Relaxed surfaces of Pb5Zr4TiO15 (Cm)

Miller indices refer to the conventional cell with roughly a = 6.0 Å, b = 5.9 Å, c = 20.8 Å, beta = 90.9°. A slab's termination, or an adsorbate's site, needn't be the most stable one. Unless it was free, the lattice is the bulk crystal's, which may come from another functional.

A (010) slab (60 O, 20 Pb, 4 Ti and 16 Zr atoms), relaxed in r2SCAN+rVV10 with the first 40 atoms held:
100
Lattice="5.9255 0 0 0.2192 20.5053 0 0 0 26.6727" pbc="T T F"
Pb 0.011 0.001 11.875
O 3.548 0.248 11.875
Zr 3.304 2.277 11.875
Pb 0.054 4.184 11.875
O 3.582 4.428 11.875
Zr 3.348 6.45 11.875
Pb 0.112 8.366 11.875
O 3.638 8.621 11.875
Ti 3.263 10.445 11.875
Pb 0.174 12.168 11.875
O 3.706 12.391 11.875
Zr 3.453 14.425 11.875
Pb 0.198 16.328 11.875
O 3.728 16.574 11.875
Zr 3.486 18.603 11.875
O 4.972 2.445 13.254
O 5.005 6.619 13.261
O 2.139 10.544 13.327
O 5.101 10.544 13.346
O 5.117 14.597 13.257
O 5.155 18.769 13.254
O 2.009 2.445 13.418
O 2.042 6.619 13.411
O 2.154 14.597 13.416
O 2.192 18.769 13.419
Pb 2.974 0.001 14.798
O 0.585 0.248 14.798
Zr 0.341 2.277 14.798
Pb 3.017 4.184 14.798
O 0.619 4.428 14.798
Zr 0.385 6.45 14.798
Pb 3.075 8.366 14.798
O 0.676 8.621 14.798
Ti 0.3 10.445 14.798
Pb 3.137 12.168 14.798
O 0.743 12.391 14.798
Zr 0.49 14.425 14.798
Pb 3.161 16.328 14.798
O 0.766 16.574 14.798
Zr 0.523 18.603 14.798
Pb 0.978 0.206 6.518
O 1.481 18.546 7.249
O 1.438 2.369 7.31
O 1.368 14.775 7.279
Pb 2.578 16.534 7.606
O 2.053 6.375 7.722
Pb 2.7 4.226 8.048
O 4.404 10.412 8.026
O 0.114 0.225 8.564
O 0.62 8.652 8.776
O 0.644 12.218 8.8
Pb 3.094 8.399 8.944
O 0.559 4.406 8.992
Ti 5.888 10.422 8.96
Zr 0.456 2.216 9.13
Zr 0.546 6.468 9.06
Pb 3.11 12.205 9.067
Zr 0.607 14.374 9.052
O 0.815 16.565 9.196
Zr 0.664 18.622 9.173
O 4.772 6.696 10.247
O 1.911 2.309 10.379
O 2.234 10.513 10.353
O 2.073 14.242 10.361
O 5.008 14.497 10.384
O 2.069 18.91 10.444
O 4.924 2.476 10.475
O 1.796 6.71 10.548
O 5.112 18.726 10.496
O 5.112 10.478 10.614
O 4.758 6.71 16.125
O 2.15 10.478 16.058
O 1.961 2.476 16.198
O 2.149 18.726 16.177
O 5.032 18.91 16.229
O 4.874 2.309 16.293
O 5.197 10.513 16.32
O 5.036 14.242 16.312
O 2.045 14.497 16.289
O 1.81 6.696 16.426
Zr 3.419 2.216 17.543
O 3.778 16.565 17.476
Zr 3.627 18.622 17.5
Zr 3.509 6.468 17.613
Pb 0.147 12.205 17.606
Zr 3.57 14.374 17.621
O 3.522 4.406 17.681
Pb 0.131 8.399 17.729
Ti 2.925 10.422 17.713
O 3.583 8.652 17.897
O 3.607 12.218 17.873
O 3.077 0.225 18.109
Pb 5.663 4.226 18.625
O 1.442 10.412 18.646
O 5.015 6.375 18.951
Pb 5.54 16.534 19.066
O 4.401 2.369 19.362
O 4.331 14.775 19.394
O 4.444 18.546 19.424
Pb 3.94 0.206 20.154

A (010) slab (60 O, 20 Pb, 4 Ti and 16 Zr atoms), relaxed in r2SCAN+rVV10 with the first 40 atoms held:
100
Lattice="5.9255 0 0 0.2192 20.5053 0 0 0 26.858" pbc="T T F"
Pb 0.011 0.001 11.967
O 3.548 0.248 11.967
Zr 3.304 2.277 11.967
Pb 0.054 4.184 11.967
O 3.582 4.428 11.967
Zr 3.348 6.45 11.967
Pb 0.112 8.366 11.967
O 3.638 8.621 11.967
Ti 3.263 10.445 11.967
Pb 0.174 12.168 11.967
O 3.706 12.391 11.967
Zr 3.453 14.425 11.967
Pb 0.198 16.328 11.967
O 3.728 16.574 11.967
Zr 3.486 18.603 11.967
O 4.972 2.445 13.347
O 5.117 14.597 13.35
O 5.155 18.769 13.346
O 5.005 6.619 13.354
O 2.139 10.544 13.419
O 5.101 10.544 13.439
O 2.009 2.445 13.511
O 2.042 6.619 13.504
O 2.154 14.597 13.508
O 2.192 18.769 13.512
Pb 2.974 0.001 14.891
O 0.585 0.248 14.891
Zr 0.341 2.277 14.891
Pb 3.017 4.184 14.891
O 0.619 4.428 14.891
Zr 0.385 6.45 14.891
Pb 3.075 8.366 14.891
O 0.676 8.621 14.891
Ti 0.3 10.445 14.891
Pb 3.137 12.168 14.891
O 0.743 12.391 14.891
Zr 0.49 14.425 14.891
Pb 3.161 16.328 14.891
O 0.766 16.574 14.891
Zr 0.523 18.603 14.891
O 4.477 6.588 8.048
O 4.542 14.581 8.043
O 4.431 2.396 8.051
O 4.621 10.496 8.06
O 4.607 18.72 8.058
O 0.645 0.202 8.791
O 0.679 4.375 8.795
O 0.823 16.536 8.797
O 0.663 8.576 8.883
O 0.728 12.362 8.86
Pb 3.111 0.037 9.046
Zr 0.148 2.287 8.99
Pb 3.15 4.203 9.045
Zr 0.184 6.454 9.009
Zr 0.254 14.451 8.978
Pb 3.29 16.386 9.041
Zr 0.33 18.619 8.991
Pb 3.196 8.343 9.05
Ti 6.005 10.438 9.057
Pb 3.135 12.299 9.168
O 2.132 2.407 10.301
O 2.169 6.564 10.294
O 2.279 14.52 10.285
O 2.308 18.741 10.306
O 2.169 10.57 10.526
O 5.114 2.373 10.715
O 5.139 6.508 10.714
O 5.128 10.497 10.678
O 5.236 14.569 10.703
O 5.297 18.702 10.717
O 2.152 2.373 16.143
O 2.176 6.508 16.144
O 2.334 18.702 16.141
O 2.166 10.497 16.18
O 2.273 14.569 16.155
O 5.131 10.57 16.332
O 5.095 2.407 16.557
O 5.132 6.564 16.564
O 5.242 14.52 16.573
O 5.271 18.741 16.552
Pb 0.172 12.299 17.69
Pb 0.148 0.037 17.812
Pb 0.187 4.203 17.813
Zr 3.147 6.454 17.849
Pb 0.233 8.343 17.808
Ti 3.042 10.438 17.801
Pb 0.328 16.386 17.817
Zr 3.111 2.287 17.868
Zr 3.217 14.451 17.88
Zr 3.293 18.619 17.867
O 3.626 8.576 17.975
O 3.691 12.362 17.998
O 3.608 0.202 18.067
O 3.642 4.375 18.063
O 3.786 16.536 18.061
O 1.469 2.396 18.807
O 1.515 6.588 18.81
O 1.658 10.496 18.798
O 1.579 14.581 18.815
O 1.644 18.72 18.8

A (010) slab (90 O, 30 Pb, 6 Ti and 24 Zr atoms), relaxed in r2SCAN+rVV10 with the first 60 atoms held:
150
Lattice="5.9255 0 0 0.2192 20.5053 0 0 0 32.519" pbc="T T F"
O 4.972 2.445 13.254
O 5.005 6.619 13.261
O 2.139 10.544 13.327
O 5.101 10.544 13.346
O 5.117 14.597 13.257
O 5.155 18.769 13.254
O 2.009 2.445 13.418
O 2.042 6.619 13.411
O 2.154 14.597 13.416
O 2.192 18.769 13.419
Pb 2.974 0.001 14.798
O 0.585 0.248 14.798
Zr 0.341 2.277 14.798
Pb 3.017 4.184 14.798
O 0.619 4.428 14.798
Zr 0.385 6.45 14.798
Pb 3.075 8.366 14.798
O 0.676 8.621 14.798
Ti 0.3 10.445 14.798
Pb 3.137 12.168 14.798
O 0.743 12.391 14.798
Zr 0.49 14.425 14.798
Pb 3.161 16.328 14.798
O 0.766 16.574 14.798
Zr 0.523 18.603 14.798
O 2.009 2.445 16.177
O 2.042 6.619 16.184
O 5.101 10.544 16.25
O 2.154 14.597 16.18
O 2.192 18.769 16.177
O 4.972 2.445 16.342
O 5.005 6.619 16.335
O 2.139 10.544 16.269
O 5.117 14.597 16.339
O 5.155 18.769 16.342
Pb 0.011 0.001 17.721
O 3.548 0.248 17.721
Zr 3.304 2.277 17.721
Pb 0.054 4.184 17.721
O 3.582 4.428 17.721
Zr 3.348 6.45 17.721
Pb 0.112 8.366 17.721
O 3.638 8.621 17.721
Ti 3.263 10.445 17.721
Pb 0.174 12.168 17.721
O 3.706 12.391 17.721
Zr 3.453 14.425 17.721
Pb 0.198 16.328 17.721
O 3.728 16.574 17.721
Zr 3.486 18.603 17.721
O 4.972 2.445 19.101
O 5.005 6.619 19.107
O 5.117 14.597 19.103
O 5.155 18.769 19.1
O 2.139 10.544 19.173
O 5.101 10.544 19.192
O 2.009 2.445 19.265
O 2.042 6.619 19.258
O 2.154 14.597 19.262
O 2.192 18.769 19.265
Pb 0.699 4.413 6.543
Pb 0.882 16.621 6.544
Pb 4.757 0.27 7.125
O 5.838 2.304 7.169
O 5.689 6.27 7.196
O 5.805 14.805 7.186
O 6.046 18.74 7.171
O 4.498 10.517 8.134
O 0.813 4.412 8.835
O 0.971 16.617 8.841
O 0.726 8.715 8.877
O 0.736 12.318 8.895
O 5.886 0.269 9.028
Zr 0.365 6.51 9.042
Ti 5.974 10.506 9.043
Zr 0.452 14.506 9.034
Zr 0.399 2.37 9.182
Pb 3.104 8.632 9.191
Pb 3.142 12.351 9.166
Zr 0.61 18.642 9.181
O 1.998 2.103 10.296
O 2.023 6.687 10.3
O 2.107 14.368 10.288
O 2.21 18.969 10.282
O 4.922 6.604 10.427
O 2.383 10.539 10.38
O 5.033 14.597 10.439
O 4.954 2.616 10.548
O 5.185 18.512 10.586
O 5.223 10.519 10.713
Zr 3.265 2.286 11.798
Zr 3.305 6.413 11.838
Zr 3.39 14.568 11.813
Zr 3.451 18.695 11.797
O 3.639 8.613 11.854
O 3.722 12.452 11.864
Pb 0.017 0.098 12.011
O 3.633 0.271 12.016
Pb 5.913 4.248 12.046
O 3.539 4.43 12.042
Pb 0.131 8.432 11.97
Ti 3.385 10.487 11.954
Pb 0.178 12.358 11.962
Pb 6.033 16.518 12.019
O 3.681 16.621 12.029
Pb 2.98 0.098 20.508
O 0.67 0.271 20.502
Pb 2.95 4.248 20.473
O 0.576 4.43 20.477
Pb 3.094 8.432 20.549
Pb 3.07 16.518 20.5
O 0.718 16.621 20.49
Ti 0.422 10.487 20.565
Pb 3.141 12.358 20.557
Zr 0.302 2.286 20.721
Zr 0.343 6.413 20.681
O 0.676 8.613 20.665
O 0.759 12.452 20.655
Zr 0.428 14.568 20.706
Zr 0.488 18.695 20.722
O 2.261 10.519 21.806
O 2.222 18.512 21.933
O 1.991 2.616 21.971
O 1.959 6.604 22.092
O 5.345 10.539 22.139
O 2.07 14.597 22.08
O 4.961 2.103 22.223
O 4.986 6.687 22.219
O 5.07 14.368 22.231
O 5.173 18.969 22.237
Zr 3.362 2.37 23.337
Pb 0.141 8.632 23.328
Zr 3.573 18.642 23.337
Pb 0.179 12.351 23.353
O 2.923 0.269 23.491
Zr 3.328 6.51 23.477
Ti 3.011 10.506 23.476
Zr 3.415 14.506 23.485
O 3.688 8.715 23.642
O 3.699 12.318 23.624
O 3.776 4.412 23.684
O 3.934 16.617 23.678
O 1.536 10.517 24.385
O 2.726 6.27 25.323
O 2.842 14.805 25.333
O 3.083 18.74 25.348
Pb 1.794 0.27 25.394
O 2.875 2.304 25.35
Pb 3.662 4.413 25.976
Pb 3.844 16.621 25.975

A (010) slab (90 O, 30 Pb, 6 Ti and 24 Zr atoms), relaxed in r2SCAN+rVV10 with the first 60 atoms held:
150
Lattice="5.9255 0 0 0.2192 20.5053 0 0 0 32.7042" pbc="T T F"
O 4.972 2.445 13.347
O 5.117 14.597 13.35
O 5.155 18.769 13.346
O 5.005 6.619 13.354
O 2.139 10.544 13.419
O 5.101 10.544 13.439
O 2.009 2.445 13.511
O 2.042 6.619 13.504
O 2.154 14.597 13.508
O 2.192 18.769 13.512
Pb 2.974 0.001 14.891
O 0.585 0.248 14.891
Zr 0.341 2.277 14.891
Pb 3.017 4.184 14.891
O 0.619 4.428 14.891
Zr 0.385 6.45 14.891
Pb 3.075 8.366 14.891
O 0.676 8.621 14.891
Ti 0.3 10.445 14.891
Pb 3.137 12.168 14.891
O 0.743 12.391 14.891
Zr 0.49 14.425 14.891
Pb 3.161 16.328 14.891
O 0.766 16.574 14.891
Zr 0.523 18.603 14.891
O 2.009 2.445 16.27
O 2.042 6.619 16.277
O 5.101 10.544 16.342
O 2.154 14.597 16.273
O 2.192 18.769 16.269
O 4.972 2.445 16.434
O 5.005 6.619 16.427
O 2.139 10.544 16.362
O 5.117 14.597 16.431
O 5.155 18.769 16.435
Pb 0.011 0.001 17.814
O 3.548 0.248 17.814
Zr 3.304 2.277 17.814
Pb 0.054 4.184 17.814
O 3.582 4.428 17.814
Zr 3.348 6.45 17.814
Pb 0.112 8.366 17.814
O 3.638 8.621 17.814
Ti 3.263 10.445 17.814
Pb 0.174 12.168 17.814
O 3.706 12.391 17.814
Zr 3.453 14.425 17.814
Pb 0.198 16.328 17.814
O 3.728 16.574 17.814
Zr 3.486 18.603 17.814
O 4.972 2.445 19.193
O 5.005 6.619 19.2
O 5.117 14.597 19.196
O 5.155 18.769 19.192
O 2.139 10.544 19.265
O 5.101 10.544 19.285
O 2.009 2.445 19.357
O 2.042 6.619 19.35
O 2.154 14.597 19.355
O 2.192 18.769 19.358
O 4.416 2.381 8.064
O 4.493 6.614 8.059
O 4.632 10.505 8.109
O 4.536 14.566 8.074
O 4.604 18.743 8.06
O 0.632 0.227 8.791
O 0.675 4.39 8.781
O 0.816 16.559 8.794
O 0.655 8.603 8.936
O 0.736 12.378 8.894
Pb 3.14 0.082 8.971
Zr 0.147 2.304 9.011
Pb 3.157 4.231 9
Zr 0.201 6.463 9.046
Pb 3.241 8.362 9.009
Zr 0.264 14.48 9.014
Pb 3.301 16.421 9.002
Zr 0.333 18.645 9.011
Ti 6.023 10.459 9.103
Pb 3.162 12.359 9.14
O 2.128 2.421 10.266
O 2.178 6.549 10.259
O 2.288 14.534 10.254
O 2.297 18.747 10.269
O 2.187 10.588 10.545
O 5.125 2.392 10.732
O 5.159 6.491 10.739
O 5.151 10.521 10.734
O 5.262 14.594 10.733
O 5.304 18.718 10.73
O 3.574 0.254 11.906
Zr 3.281 2.301 11.915
O 3.601 4.418 11.927
Zr 3.327 6.464 11.93
O 3.65 8.584 11.89
Ti 3.3 10.459 11.939
O 3.713 12.434 11.935
Zr 3.44 14.456 11.936
O 3.74 16.594 11.913
Zr 3.455 18.636 11.907
Pb 0.027 0.043 12.043
Pb 0.069 4.228 12.049
Pb 0.139 8.426 12.034
Pb 0.237 12.199 12.027
Pb 0.206 16.392 12.056
Pb 3.168 16.392 20.649
Pb 2.99 0.043 20.662
Pb 3.032 4.228 20.656
Pb 3.101 8.426 20.671
Pb 3.199 12.199 20.677
O 0.611 0.254 20.798
Zr 0.318 2.301 20.789
O 0.638 4.418 20.777
Zr 0.365 6.464 20.774
O 0.687 8.584 20.814
Ti 0.337 10.459 20.766
O 0.751 12.434 20.769
Zr 0.478 14.456 20.768
O 0.777 16.594 20.791
Zr 0.492 18.636 20.798
O 2.162 2.392 21.973
O 2.197 6.491 21.965
O 2.189 10.521 21.97
O 2.299 14.594 21.971
O 2.341 18.718 21.974
O 5.15 10.588 22.159
O 5.09 2.421 22.438
O 5.141 6.549 22.446
O 5.25 14.534 22.45
O 5.26 18.747 22.435
Ti 3.06 10.459 23.601
Pb 0.2 12.359 23.564
Pb 0.177 0.082 23.734
Zr 3.11 2.304 23.693
Pb 0.194 4.231 23.705
Zr 3.164 6.463 23.658
Pb 0.279 8.362 23.696
Zr 3.226 14.48 23.69
Pb 0.338 16.421 23.702
Zr 3.296 18.645 23.693
O 3.618 8.603 23.769
O 3.699 12.378 23.81
O 3.595 0.227 23.913
O 3.638 4.39 23.923
O 3.779 16.559 23.91
O 1.453 2.381 24.64
O 1.53 6.614 24.646
O 1.669 10.505 24.596
O 1.573 14.566 24.63
O 1.641 18.743 24.645
